Relaxed structures from a DFT study of N on O's site in amorphous Ga-Zn oxide (Ga:Zn = 1:2)

They can include metastable forms and reference structures, such as a clean host or a free molecule. Learned potentials proposed many of the starting structures, and made any amorphous part.

A periodic cell (Ga24NO83Zn48, charge +1), relaxed in r2SCAN:
156
Lattice="12.6149 0 0 0 12.6149 0 0 0 12.6149" pbc="T T T"
Ga 1.243 7.212 0.149
Zn 4.093 5.737 0.242
O 11.403 0.445 0.411
O 4.54 0.008 0.483
Zn 12.026 2.35 0.763
O 0.996 3.423 0.781
O 1.488 12.518 0.866
Zn 6.628 3.956 1.043
Zn 10.57 6.894 1.034
O 8.583 4.405 1.057
O 12.356 7.692 1.073
O 9.118 8.18 1.182
O 4.442 9.3 1.164
O 2.547 6.706 1.328
O 8.662 0.776 1.395
O 5.523 5.426 1.395
Ga 8.113 11.606 1.53
Ga 3.076 0.281 1.613
Zn 4.961 10.947 1.815
Zn 12.476 12.539 1.872
O 3.168 2.017 2.314
O 6.262 2.352 2.263
Zn 3.28 8.409 2.317
Ga 1.539 2.904 2.465
O 6.557 11.614 2.539
O 12.569 1.93 2.642
Ga 0.098 8.37 2.749
Zn 8.818 5.087 2.819
Ga 9.372 8.777 2.871
O 1.637 9.291 2.945
O 9.091 10.737 2.924
Zn 7.994 1.845 3.041
O 3.328 11.654 2.956
O 10.272 6.347 3.057
Zn 5.22 5.688 3.22
Zn 2.173 6.07 3.168
Ga 4.753 2.395 3.296
O 11.149 9.064 3.366
O 1.657 4.311 3.621
O 3.821 7.02 3.646
O 12.473 11.891 3.666
O 7.176 5.732 3.859
O 0.465 6.911 3.916
Zn 10.851 10.909 3.866
O 8.943 3.439 4.043
Zn 1.573 10.889 4.032
O 4.644 4.035 4.142
Zn 7.489 11.471 4.174
Zn 12.305 1.078 4.385
Ga 11.408 6.21 4.492
O 8.496 8.448 4.492
O 8.027 0.711 4.693
N 4.679 1.214 4.849
Zn 3.963 12.007 4.772
Ga 7.225 7.218 4.928
O 11.637 4.386 4.98
O 1.086 2.124 5.177
Ga 0.831 3.934 5.217
Zn 3.802 8.092 5.223
Ga 10.235 3.22 5.372
Zn 7.706 4.429 5.387
O 3.893 10.085 5.421
O 10.947 1.53 5.733
Zn 0.712 7.888 5.733
O 5.733 7.921 5.731
Zn 6.399 1.059 5.806
O 0.681 9.841 5.795
O 10.335 10.981 5.789
O 2.267 12.187 5.813
O 3.904 2.008 5.921
Ga 4.834 3.682 5.934
O 7.327 10.84 5.943
Zn 9.461 0.184 5.97
O 11.485 7.149 6.09
Zn 8.87 9.631 6.056
O 6.564 3.1 6.199
Zn 5.672 9.859 6.18
Ga 2.186 1.293 6.397
O 2.441 7.375 6.413
O 7.546 6.152 6.491
O 1.422 4.6 6.782
Zn 2.378 10.46 6.776
Ga 11.884 10.517 6.788
O 9.286 3.793 6.868
O 4.457 5.195 6.855
Ga 2.743 5.798 7.251
Zn 5.752 6.566 7.35
O 5.772 0.42 7.542
Zn 12.042 1.377 7.537
Zn 7.972 2.489 7.522
Zn 8.914 6.881 7.507
O 12.531 12.045 7.614
O 8.558 0.542 7.654
O 8.657 8.782 7.799
O 1.341 1.881 7.922
Zn 7.084 11.657 7.902
Zn 11.628 7.352 8.008
O 11.329 9.382 8.145
O 5.713 10.188 8.074
O 2.644 9.634 8.454
Zn 1.122 3.925 8.68
Zn 10.093 4.207 8.696
O 10.646 2.027 8.775
O 10.091 6.274 8.785
O 5.366 7.718 8.832
Ga 4.374 9.331 8.941
Ga 5.555 1.338 9.102
O 2.63 5.396 9.059
Zn 7.052 8.93 9.087
Ga 9.678 9.871 9.123
O 7.091 2.385 9.181
Ga 9.514 0.655 9.256
O 4.044 2.33 9.31
O 10.359 11.62 9.266
O 11.909 4.281 9.394
Ga 12.165 11.817 9.423
O 7.945 10.68 9.472
O 0.157 7.288 9.562
Zn 2.316 1.44 9.685
O 5.899 4.987 9.834
Zn 4.111 4.201 9.96
Zn 2.205 6.884 10.247
Zn 2.132 10.26 10.258
O 12.495 0.71 10.37
Zn 11.891 2.535 10.357
Ga 7.063 3.716 10.421
O 8.789 4.399 10.432
Zn 12.097 8.875 10.405
O 1.325 2.976 10.48
Zn 9.295 6.886 10.479
O 2.527 12.312 10.516
Zn 12.014 5.783 10.58
Zn 5.869 6.768 10.572
O 0.255 10.607 10.6
O 5.85 0.255 10.66
O 7.563 7.785 10.749
O 10.102 8.838 10.654
O 4.202 9.998 10.682
O 8.862 0.692 10.978
Zn 7.509 11.835 10.98
Zn 4.266 11.887 11.206
O 4.116 6.961 11.333
O 1.852 8.451 11.518
O 1.059 5.72 11.66
Zn 0.913 12.47 11.715
Ga 1.835 4.014 11.889
O 3.621 4.123 11.875
O 10.49 5.961 11.914
O 6.628 2.929 12.024
O 10.592 2.8 12.119
Ga 9.534 4.35 12.128
Zn 3.884 8.701 12.097
Zn 8.549 8.994 12.097
Ga 9.752 1.064 12.522
Zn 5.726 1.383 12.456
O 7.947 10.785 12.542

A periodic cell (Ga24NO83Zn48, charge +1), relaxed in HSE06:
156
Lattice="12.6149 0 0 0 12.6149 0 0 0 12.6149" pbc="T T T"
Zn 4.088 5.734 0.238
Ga 1.241 7.205 0.15
O 11.381 0.454 0.434
O 4.529 0.013 0.476
Zn 12.007 2.354 0.783
O 0.989 3.417 0.778
O 1.492 12.537 0.859
Zn 6.629 3.951 1.048
Zn 10.569 6.892 1.045
O 8.583 4.411 1.06
O 12.355 7.693 1.066
O 9.113 8.175 1.193
O 4.431 9.303 1.158
O 2.536 6.703 1.329
O 8.652 0.772 1.392
O 5.518 5.42 1.39
Ga 8.109 11.606 1.527
Ga 3.076 0.294 1.608
Zn 4.951 10.95 1.811
Zn 12.487 12.546 1.864
O 3.168 2.024 2.316
O 6.263 2.369 2.294
Zn 3.274 8.405 2.307
Ga 1.54 2.91 2.456
O 6.561 11.583 2.535
O 12.578 1.936 2.648
Ga 0.093 8.365 2.739
Zn 8.826 5.082 2.826
Ga 9.364 8.796 2.867
O 1.626 9.288 2.933
O 9.099 10.743 2.916
O 3.323 11.669 2.948
Zn 7.993 1.843 3.047
O 10.293 6.321 3.061
Zn 5.225 5.691 3.211
Zn 2.171 6.071 3.171
Ga 4.748 2.406 3.305
O 11.144 9.058 3.351
O 1.651 4.309 3.619
O 3.82 7.024 3.638
O 12.469 11.894 3.656
O 7.179 5.737 3.861
O 0.463 6.917 3.91
Zn 10.863 10.892 3.875
Zn 1.564 10.886 4.012
O 8.951 3.441 4.059
O 4.636 4.044 4.148
Zn 7.508 11.47 4.164
Zn 12.311 1.08 4.383
Ga 11.421 6.205 4.496
O 8.496 8.45 4.485
O 8.02 0.706 4.695
Zn 3.946 12.02 4.764
N 4.659 1.238 4.861
Ga 7.232 7.218 4.925
O 11.644 4.385 4.992
O 1.084 2.122 5.188
Ga 0.833 3.927 5.215
Zn 3.809 8.085 5.221
Ga 10.241 3.225 5.383
Zn 7.709 4.429 5.389
O 3.899 10.085 5.412
O 10.947 1.534 5.726
Zn 0.716 7.89 5.728
O 5.74 7.915 5.723
Zn 6.388 1.066 5.803
O 0.675 9.844 5.8
O 10.339 10.984 5.79
O 2.272 12.194 5.824
O 3.905 2.012 5.909
Ga 4.835 3.686 5.931
O 7.322 10.836 5.931
Zn 9.459 0.192 5.973
O 11.504 7.132 6.096
Zn 8.868 9.637 6.054
O 6.561 3.104 6.197
Zn 5.672 9.85 6.18
Ga 2.191 1.298 6.397
O 2.444 7.361 6.405
O 7.553 6.157 6.484
O 1.431 4.59 6.775
Zn 2.387 10.454 6.759
Ga 11.883 10.519 6.795
O 9.291 3.787 6.877
O 4.455 5.189 6.862
Ga 2.741 5.79 7.248
Zn 5.75 6.567 7.336
O 5.783 0.43 7.547
Zn 12.047 1.369 7.535
Zn 7.966 2.491 7.527
Zn 8.916 6.89 7.502
O 12.524 12.039 7.628
O 8.565 0.549 7.66
O 8.664 8.785 7.798
O 1.347 1.876 7.919
Zn 7.085 11.655 7.889
Zn 11.618 7.359 8.023
O 11.321 9.385 8.141
O 5.717 10.185 8.071
O 2.665 9.628 8.438
Zn 1.119 3.928 8.681
Zn 10.093 4.216 8.706
O 10.657 2.013 8.778
O 10.079 6.279 8.788
O 5.381 7.723 8.824
Ga 4.387 9.329 8.938
Ga 5.564 1.34 9.105
O 2.622 5.397 9.053
Zn 7.062 8.935 9.089
Ga 9.681 9.871 9.126
O 7.087 2.395 9.186
Ga 9.523 0.65 9.256
O 4.056 2.324 9.323
O 10.361 11.616 9.271
O 11.907 4.277 9.399
Ga 12.16 11.819 9.433
O 7.953 10.685 9.461
O 0.144 7.292 9.58
Zn 2.323 1.446 9.679
O 5.898 4.984 9.852
Zn 4.111 4.198 9.969
Zn 2.14 10.266 10.223
Zn 2.199 6.875 10.256
O 12.487 0.699 10.389
Zn 11.892 2.525 10.354
Ga 7.063 3.718 10.428
O 8.786 4.393 10.443
Zn 12.095 8.877 10.432
O 1.321 2.971 10.479
Zn 9.301 6.897 10.486
O 2.534 12.311 10.502
Zn 12.011 5.778 10.585
Zn 5.868 6.77 10.565
O 0.269 10.605 10.589
O 5.855 0.248 10.656
O 10.102 8.846 10.658
O 4.2 9.995 10.671
O 7.566 7.79 10.753
O 8.874 0.688 10.976
Zn 7.526 11.83 10.975
Zn 4.269 11.88 11.199
O 4.118 6.963 11.334
O 1.845 8.443 11.525
O 1.054 5.714 11.667
Zn 0.934 12.449 11.704
Ga 1.822 4.008 11.888
O 3.602 4.123 11.877
O 10.483 5.959 11.92
O 6.616 2.934 12.024
O 10.58 2.803 12.135
Ga 9.531 4.351 12.134
Zn 3.872 8.704 12.089
Zn 8.534 8.991 12.111
Zn 5.71 1.382 12.417
Ga 9.745 1.068 12.525
O 7.948 10.786 12.544

A periodic cell (Ga24NO83Zn48, net moment 1 μB), relaxed in r2SCAN:
156
Lattice="12.6149 0 0 0 12.6149 0 0 0 12.6149" pbc="T T T"
Ga 1.24 7.207 0.15
Zn 6.237 1.259 0.206
Zn 4.078 5.798 0.25
O 11.227 0.534 0.618
O 4.588 12.558 0.632
Zn 11.971 2.376 0.835
O 0.968 3.433 0.87
Zn 6.614 4.063 0.886
O 1.447 12.578 0.859
O 8.305 0.751 1.048
O 8.6 4.433 1.009
Zn 10.553 6.802 0.991
O 12.331 7.61 1.067
O 9.12 8.084 1.11
O 4.418 9.24 1.153
O 2.512 6.634 1.345
O 5.562 5.521 1.352
Ga 8.127 11.518 1.52
Ga 3.054 0.224 1.638
Zn 4.979 10.883 1.775
Zn 12.461 12.565 1.908
O 6.303 2.347 2.078
Zn 3.32 8.294 2.311
O 3.192 1.918 2.438
Ga 1.584 2.86 2.516
O 9.377 10.702 2.577
O 6.599 11.403 2.555
O 12.611 1.911 2.724
Ga 0.051 8.257 2.744
Ga 9.41 8.817 2.744
Zn 8.766 5.112 2.783
Zn 8.072 1.935 2.889
O 1.63 9.107 2.891
O 10.292 6.273 3.008
O 3.154 11.553 2.961
Zn 5.215 5.609 3.19
Zn 2.138 6.011 3.198
Ga 4.897 2.227 3.275
O 11.161 8.989 3.422
O 1.689 4.247 3.704
O 3.806 6.92 3.671
O 12.527 11.849 3.68
O 7.146 5.731 3.826
Zn 10.855 10.905 3.804
Zn 1.546 10.729 3.883
O 8.919 3.485 4.003
O 0.429 6.847 3.989
O 4.701 3.895 4.055
O 8.48 0.633 4.219
O 8.47 8.523 4.348
Zn 6.915 12.162 4.27
Zn 12.373 1.019 4.45
N 5.246 0.743 4.469
Ga 11.355 6.149 4.483
Zn 3.934 11.938 4.698
Ga 7.245 7.264 4.827
O 11.619 4.351 5.001
Zn 3.776 8.024 5.244
Ga 10.199 3.175 5.325
Ga 0.809 3.905 5.283
O 1.042 2.092 5.384
Zn 7.697 4.464 5.418
O 3.813 10.022 5.362
O 5.753 7.977 5.628
O 10.958 1.524 5.718
Zn 0.66 7.943 5.689
O 0.712 9.894 5.744
O 10.354 11.001 5.728
Zn 9.428 0.198 5.823
Zn 8.739 9.811 5.848
O 7.218 11.033 5.824
Ga 4.76 3.849 5.891
Zn 5.649 9.908 6.039
O 11.25 7.124 6.074
O 2.619 12.348 6.079
O 6.471 3.16 6.195
Zn 5.435 1.243 6.32
O 3.819 2.392 6.447
O 7.663 6.266 6.409
O 2.351 7.408 6.431
Ga 2.276 1.438 6.606
O 4.454 5.445 6.694
Ga 11.888 10.558 6.742
O 9.231 3.747 6.814
O 1.371 4.663 6.819
Zn 2.4 10.527 6.773
Zn 9.291 7.058 7.071
Ga 2.727 5.838 7.27
Zn 5.862 6.684 7.265
Zn 7.849 2.44 7.416
O 8.504 0.545 7.518
Zn 12.069 1.4 7.466
O 8.706 8.867 7.599
O 0.005 12.061 7.573
Zn 7.07 11.669 7.827
O 5.632 0.354 7.927
O 5.755 10.15 7.949
Zn 11.734 7.314 7.992
O 1.302 1.917 8.102
O 11.422 9.347 8.071
O 2.693 9.665 8.44
Zn 10.097 4.249 8.579
O 10.106 6.298 8.622
O 10.664 2.011 8.708
Zn 1.128 3.918 8.725
O 5.386 7.741 8.797
Zn 7.123 8.896 8.943
Ga 4.434 9.388 8.916
Ga 9.704 9.851 8.978
O 10.383 11.606 9.014
Ga 9.51 0.638 9.101
O 2.659 5.367 9.068
O 7.152 2.378 9.184
O 11.892 4.274 9.369
O 7.969 10.657 9.384
Ga 12.165 11.845 9.373
Ga 5.626 1.352 9.456
O 0.231 7.269 9.54
O 4.107 2.327 9.616
Zn 2.366 1.497 9.807
O 5.898 4.997 9.839
Zn 4.128 4.227 10.069
Zn 2.186 10.338 10.209
Zn 11.855 2.515 10.325
Zn 9.281 6.824 10.3
Zn 2.237 6.875 10.259
Zn 12.117 8.887 10.302
Ga 7.111 3.757 10.376
O 8.818 4.485 10.354
O 12.329 0.648 10.491
Zn 5.884 6.798 10.522
O 10.129 8.831 10.524
O 0.292 10.611 10.512
O 1.262 2.955 10.587
Zn 12.026 5.774 10.552
O 7.599 7.768 10.643
O 2.575 12.345 10.599
O 4.241 10.062 10.663
O 8.939 0.585 10.841
O 5.983 0.248 10.939
Zn 7.593 11.72 10.96
O 4.129 6.983 11.302
Zn 4.321 11.945 11.345
O 1.859 8.452 11.541
O 1.048 5.718 11.659
Zn 0.922 12.47 11.701
O 10.505 5.957 11.841
O 6.74 2.941 11.969
Ga 1.796 4.018 11.965
O 3.576 4.172 11.956
Zn 3.869 8.738 12.048
Zn 8.596 8.925 12.018
O 10.568 2.8 12.087
Ga 9.537 4.363 12.065
Ga 9.69 1.069 12.416
O 7.923 10.666 12.525

A periodic cell (Ga24NO83Zn48, net moment 1 μB), relaxed in HSE06:
156
Lattice="12.6149 0 0 0 12.6149 0 0 0 12.6149" pbc="T T T"
Zn 6.27 1.269 0.2
Zn 4.056 5.816 0.232
Ga 1.171 7.089 0.211
O 4.589 12.562 0.624
O 11.178 0.542 0.655
O 1.461 12.596 0.828
Zn 11.937 2.383 0.852
O 0.97 3.393 0.852
Zn 6.622 4.084 0.884
O 8.273 0.738 1.032
O 8.604 4.48 1.012
Zn 10.492 6.766 1.026
O 12.282 7.514 1.13
O 9.092 8.079 1.145
O 4.317 9.26 1.092
O 5.547 5.534 1.328
O 2.49 6.587 1.366
Ga 8.105 11.511 1.513
Ga 3.059 0.237 1.619
Zn 4.96 10.861 1.741
Zn 12.479 12.574 1.871
O 6.304 2.369 2.087
Zn 3.284 8.285 2.285
O 3.19 1.926 2.422
Ga 1.579 2.859 2.502
O 6.573 11.384 2.537
O 9.333 10.698 2.595
O 12.612 1.914 2.715
Zn 8.758 5.1 2.811
Ga 0.016 8.234 2.763
Ga 9.382 8.819 2.769
Zn 8.041 1.927 2.928
O 1.587 9.095 2.861
O 3.128 11.561 2.932
O 10.275 6.26 3.06
Zn 5.222 5.63 3.171
Zn 2.138 6.011 3.235
Ga 4.883 2.263 3.254
O 11.136 8.992 3.419
O 12.501 11.854 3.643
O 1.679 4.237 3.694
O 3.807 6.94 3.656
O 7.136 5.738 3.844
Zn 1.511 10.734 3.814
Zn 10.836 10.906 3.793
O 8.916 3.482 4.028
O 0.42 6.844 4.012
O 4.699 3.917 4.051
O 8.463 0.624 4.234
Zn 6.985 12.05 4.259
N 5.224 0.772 4.449
Zn 12.359 1.02 4.428
O 8.459 8.52 4.377
Ga 11.354 6.144 4.516
Zn 3.937 11.924 4.652
Ga 7.25 7.254 4.857
O 11.622 4.346 5.012
Zn 3.798 8.014 5.245
Ga 10.203 3.179 5.339
Ga 0.807 3.892 5.272
O 3.872 10.014 5.323
O 1.033 2.083 5.368
Zn 7.7 4.46 5.434
O 10.956 1.529 5.706
Zn 0.657 7.938 5.707
O 5.76 7.948 5.667
O 0.709 9.893 5.718
O 10.363 11.009 5.722
Zn 9.432 0.201 5.829
Ga 4.763 3.84 5.884
Zn 8.775 9.79 5.895
O 7.238 11 5.851
O 2.63 12.348 6.039
O 11.26 7.111 6.104
Zn 5.667 9.879 6.081
O 6.472 3.155 6.198
Zn 5.473 1.25 6.318
O 3.829 2.368 6.385
O 7.681 6.253 6.425
O 2.361 7.392 6.42
Ga 2.284 1.429 6.565
O 4.457 5.419 6.715
Zn 2.424 10.514 6.671
Ga 11.9 10.571 6.727
O 9.244 3.75 6.828
O 1.385 4.652 6.795
Zn 9.312 7.037 7.086
Ga 2.727 5.827 7.264
Zn 5.869 6.652 7.291
Zn 7.867 2.444 7.428
O 8.519 0.55 7.531
Zn 12.083 1.395 7.452
O 8.747 8.845 7.64
O 0.005 12.064 7.574
Zn 7.097 11.661 7.845
O 5.663 0.354 7.925
O 11.436 9.374 8.046
O 5.79 10.141 7.986
O 1.323 1.921 8.063
Zn 11.712 7.39 8.053
O 2.755 9.675 8.341
Zn 10.087 4.27 8.604
O 10.685 1.988 8.699
Zn 1.117 3.924 8.703
O 10.116 6.315 8.661
O 5.413 7.74 8.813
Ga 4.458 9.364 8.916
Zn 7.165 8.897 8.966
Ga 9.771 9.828 9.022
O 10.394 11.599 9.03
Ga 9.532 0.628 9.103
O 2.647 5.358 9.056
O 7.146 2.415 9.18
Ga 5.651 1.359 9.444
O 11.889 4.257 9.363
O 8.019 10.647 9.397
Ga 12.159 11.847 9.372
O 4.156 2.365 9.576
O 0.24 7.255 9.563
Zn 2.416 1.566 9.746
O 5.904 5.04 9.898
Zn 2.251 10.593 9.941
Zn 4.136 4.253 10.059
Zn 11.86 2.498 10.311
Zn 2.179 6.835 10.289
Zn 9.315 6.868 10.339
Ga 7.108 3.776 10.382
O 8.821 4.469 10.357
O 12.309 0.633 10.511
Zn 12.003 5.758 10.542
Zn 12.306 8.859 10.531
O 0.395 10.648 10.463
O 1.264 2.941 10.563
Zn 5.854 6.846 10.566
O 10.229 8.838 10.574
O 4.163 10.082 10.631
O 2.63 12.439 10.562
O 7.615 7.786 10.674
O 8.947 0.596 10.835
O 6.002 0.254 10.926
Zn 7.619 11.721 10.953
O 4.051 7.036 11.294
Zn 4.351 11.951 11.347
O 1.652 8.386 11.62
O 1.008 5.651 11.673
Zn 0.969 12.475 11.661
O 3.563 4.186 11.94
O 10.491 5.952 11.851
O 6.755 2.957 11.973
Ga 1.795 3.976 11.952
Zn 3.643 8.794 12.009
Zn 8.604 8.929 12.048
O 10.547 2.801 12.104
Ga 9.526 4.361 12.064
Ga 9.672 1.072 12.419
O 7.923 10.667 12.522

A periodic cell (Ga24NO83Zn48, charge -1), relaxed in r2SCAN:
156
Lattice="12.6149 0 0 0 12.6149 0 0 0 12.6149" pbc="T T T"
Zn 6.284 1.245 0.227
Ga 1.24 7.218 0.151
Zn 4.084 5.809 0.257
O 11.223 0.54 0.629
O 4.602 12.55 0.65
Zn 11.963 2.377 0.851
O 0.957 3.443 0.886
Zn 6.61 4.053 0.912
O 1.451 12.587 0.868
O 8.275 0.717 1.003
O 8.6 4.45 1.009
Zn 10.561 6.778 0.997
O 12.332 7.614 1.074
O 9.123 8.054 1.099
O 4.391 9.261 1.145
O 2.511 6.642 1.345
O 5.556 5.52 1.368
Ga 8.144 11.48 1.499
Ga 3.065 0.223 1.652
Zn 5.017 10.879 1.798
Zn 12.462 12.563 1.918
O 6.325 2.366 2.101
Zn 3.321 8.303 2.316
O 3.203 1.922 2.435
Ga 1.596 2.852 2.523
O 9.475 10.681 2.465
O 6.671 11.272 2.553
O 0.002 1.909 2.733
Ga 9.43 8.818 2.718
Zn 8.761 5.096 2.794
Ga 0.052 8.262 2.754
Zn 8.053 1.903 2.933
O 1.629 9.108 2.905
O 10.303 6.244 3.001
O 3.146 11.552 2.969
Zn 5.199 5.58 3.209
Zn 2.142 6.014 3.2
Ga 4.923 2.184 3.332
O 11.164 8.973 3.45
O 1.676 4.254 3.701
O 3.803 6.926 3.675
O 12.529 11.847 3.691
O 7.144 5.741 3.818
Zn 10.838 10.92 3.799
Zn 1.564 10.733 3.908
O 8.905 3.481 4.03
O 0.432 6.845 3.996
O 8.641 0.528 4.091
O 4.679 3.881 4.077
Zn 6.9 12.252 4.225
O 8.479 8.535 4.318
N 5.299 0.741 4.48
Zn 12.375 1.017 4.463
Ga 11.357 6.147 4.483
Zn 3.93 12.014 4.694
Ga 7.244 7.286 4.798
O 11.611 4.351 5.008
Zn 3.77 8.047 5.244
Ga 10.191 3.174 5.344
Ga 0.804 3.914 5.285
O 1.048 2.106 5.384
Zn 7.689 4.489 5.429
O 3.786 10.035 5.359
O 5.757 8.015 5.596
O 10.964 1.529 5.736
Zn 0.669 7.949 5.687
O 10.359 10.993 5.728
Zn 9.411 0.194 5.794
Zn 8.726 9.824 5.827
O 0.713 9.894 5.752
O 7.236 11.061 5.804
Ga 4.751 3.835 5.916
Zn 5.642 9.97 5.972
O 11.241 7.121 6.072
O 2.587 12.372 6.105
O 6.471 3.209 6.212
Zn 5.311 1.183 6.326
O 7.662 6.298 6.39
O 2.352 7.41 6.438
Ga 2.268 1.463 6.628
O 3.779 2.473 6.612
O 4.452 5.468 6.676
Ga 11.886 10.556 6.742
O 9.223 3.742 6.831
O 1.341 4.69 6.823
Zn 2.404 10.56 6.778
Zn 9.297 7.064 7.056
Zn 5.848 6.723 7.222
Ga 2.729 5.833 7.267
Zn 7.797 2.43 7.402
O 8.502 0.555 7.497
Zn 12.056 1.396 7.472
O 8.708 8.869 7.583
O 12.605 12.059 7.585
Zn 7.056 11.677 7.789
O 5.746 10.145 7.904
O 5.614 0.353 7.956
Zn 11.736 7.301 7.983
O 1.27 1.926 8.123
O 11.423 9.342 8.074
O 2.686 9.675 8.439
Zn 10.091 4.238 8.579
O 10.104 6.292 8.61
O 10.66 2.01 8.723
Zn 1.121 3.918 8.726
O 5.377 7.747 8.783
Zn 7.115 8.901 8.909
Ga 4.433 9.404 8.894
Ga 9.692 9.851 8.965
O 10.372 11.605 9.017
Ga 9.494 0.64 9.086
O 2.657 5.36 9.068
O 7.154 2.37 9.196
O 11.886 4.272 9.375
O 7.956 10.66 9.355
Ga 12.152 11.846 9.383
Ga 5.624 1.347 9.479
O 0.234 7.263 9.531
O 4.106 2.31 9.693
Zn 2.356 1.499 9.817
O 5.888 4.987 9.851
Zn 4.121 4.218 10.082
Zn 2.187 10.344 10.21
Zn 11.85 2.511 10.335
Zn 9.272 6.809 10.285
Zn 2.242 6.87 10.261
Zn 12.11 8.888 10.27
Ga 7.107 3.751 10.384
O 8.811 4.492 10.357
O 12.325 0.643 10.506
Zn 5.881 6.798 10.5
O 10.124 8.822 10.505
O 0.288 10.607 10.512
O 1.251 2.957 10.606
Zn 12.024 5.775 10.551
O 7.597 7.762 10.618
O 4.25 10.069 10.65
O 2.575 12.342 10.612
O 8.94 0.583 10.83
Zn 7.597 11.71 10.944
O 5.993 0.24 10.957
O 4.134 6.988 11.3
Zn 4.326 11.948 11.365
O 1.862 8.453 11.535
O 1.043 5.727 11.663
Zn 0.924 12.473 11.713
O 10.509 5.95 11.838
O 6.747 2.944 11.982
Ga 1.785 4.024 11.98
O 3.563 4.19 11.968
Zn 3.876 8.748 12.037
Zn 8.61 8.904 12.004
O 10.561 2.796 12.092
Ga 9.532 4.36 12.066
Ga 9.685 1.055 12.413
O 7.953 10.643 12.486

A periodic cell (Ga24NO83Zn48, charge -1), relaxed in HSE06:
156
Lattice="12.6149 0 0 0 12.6149 0 0 0 12.6149" pbc="T T T"
Zn 6.303 1.256 0.224
Zn 4.073 5.82 0.245
Ga 1.2 7.141 0.189
O 4.603 12.54 0.648
O 11.197 0.55 0.65
O 1.466 12.592 0.846
Zn 11.944 2.386 0.866
O 0.968 3.41 0.876
Zn 6.614 4.061 0.917
O 8.267 0.708 0.99
O 8.604 4.476 1.015
Zn 10.523 6.757 1.02
O 12.302 7.554 1.107
O 9.104 8.05 1.123
O 4.332 9.266 1.108
O 5.546 5.523 1.355
O 2.495 6.607 1.361
Ga 8.142 11.481 1.5
Ga 3.071 0.221 1.645
Zn 5.026 10.852 1.758
Zn 12.481 12.571 1.89
O 6.328 2.373 2.108
Zn 3.298 8.29 2.298
O 3.208 1.915 2.431
Ga 1.604 2.844 2.514
O 9.463 10.675 2.466
O 6.666 11.245 2.541
O 0.011 1.909 2.728
Ga 9.411 8.821 2.733
Zn 8.757 5.091 2.814
Ga 0.028 8.238 2.761
O 1.598 9.091 2.881
Zn 8.042 1.908 2.957
O 10.297 6.23 3.035
O 3.118 11.556 2.959
Zn 5.201 5.581 3.198
Zn 2.14 6.007 3.223
Ga 4.926 2.181 3.333
O 11.148 8.964 3.446
O 1.671 4.238 3.697
O 3.803 6.932 3.667
O 12.51 11.851 3.662
O 7.136 5.744 3.832
Zn 10.835 10.908 3.795
Zn 1.532 10.729 3.852
O 0.425 6.838 4.007
O 8.622 0.52 4.091
O 8.906 3.482 4.051
O 4.683 3.878 4.075
Zn 6.893 12.223 4.219
O 8.47 8.532 4.333
Zn 12.359 1.02 4.444
N 5.302 0.735 4.471
Ga 11.358 6.143 4.506
Zn 3.92 12.016 4.665
Ga 7.245 7.28 4.814
O 11.613 4.348 5.019
Zn 3.783 8.04 5.242
Ga 0.802 3.902 5.278
O 3.824 10.031 5.331
O 1.03 2.096 5.385
Ga 10.193 3.179 5.359
Zn 7.689 4.485 5.442
O 5.763 7.995 5.618
O 10.954 1.531 5.723
Zn 0.666 7.946 5.694
O 0.707 9.895 5.737
O 10.367 10.996 5.723
Zn 9.406 0.191 5.788
Zn 8.739 9.819 5.848
O 7.246 11.05 5.811
Ga 4.753 3.832 5.91
Zn 5.659 9.95 5.996
O 11.254 7.111 6.092
O 2.607 12.38 6.102
O 6.468 3.207 6.215
Zn 5.303 1.184 6.319
O 7.673 6.293 6.397
O 2.356 7.399 6.428
Ga 2.266 1.464 6.61
O 3.773 2.47 6.582
O 4.451 5.453 6.689
Zn 2.422 10.546 6.706
Ga 11.892 10.564 6.735
O 9.229 3.744 6.843
O 1.353 4.681 6.804
Zn 9.306 7.058 7.065
Zn 5.851 6.702 7.236
Ga 2.726 5.827 7.26
Zn 7.8 2.432 7.409
O 8.515 0.561 7.503
Zn 12.06 1.392 7.457
O 8.736 8.864 7.605
O 12.601 12.06 7.586
Zn 7.072 11.678 7.791
O 5.769 10.145 7.925
O 5.64 0.366 7.952
Zn 11.71 7.354 8.03
O 1.278 1.931 8.104
O 11.433 9.362 8.063
O 2.732 9.679 8.372
Zn 10.081 4.255 8.597
O 10.099 6.306 8.634
O 10.676 1.992 8.717
Zn 1.11 3.927 8.711
O 5.407 7.754 8.79
Zn 7.146 8.909 8.924
Ga 4.454 9.389 8.892
Ga 9.733 9.84 8.991
O 10.381 11.602 9.03
Ga 9.51 0.633 9.084
O 2.644 5.363 9.059
O 7.151 2.396 9.198
O 11.88 4.263 9.371
O 7.989 10.661 9.361
Ga 12.148 11.851 9.382
Ga 5.642 1.355 9.472
O 0.224 7.256 9.558
O 4.14 2.34 9.667
Zn 2.39 1.55 9.78
O 5.897 5.016 9.888
Zn 2.234 10.52 10.027
Zn 4.127 4.243 10.077
Zn 11.855 2.499 10.323
Zn 2.2 6.849 10.284
Zn 9.29 6.835 10.314
Ga 7.104 3.765 10.39
O 8.811 4.483 10.364
Zn 12.21 8.879 10.409
O 12.314 0.632 10.521
Zn 5.868 6.831 10.527
O 10.183 8.835 10.537
O 0.358 10.632 10.476
O 1.251 2.951 10.592
Zn 12.009 5.76 10.553
O 7.61 7.778 10.64
O 4.198 10.083 10.626
O 2.612 12.408 10.586
O 8.953 0.592 10.823
O 6.005 0.247 10.949
Zn 7.619 11.716 10.943
O 4.097 7.019 11.297
Zn 4.347 11.954 11.366
O 1.744 8.399 11.583
O 1.013 5.677 11.679
Zn 0.957 12.473 11.687
O 10.493 5.947 11.846
O 6.754 2.957 11.984
Ga 1.786 3.996 11.973
O 3.554 4.199 11.956
Zn 3.73 8.78 12.011
Zn 8.612 8.911 12.027
O 10.549 2.801 12.107
Ga 9.522 4.358 12.07
Ga 9.681 1.058 12.411
O 7.953 10.65 12.489
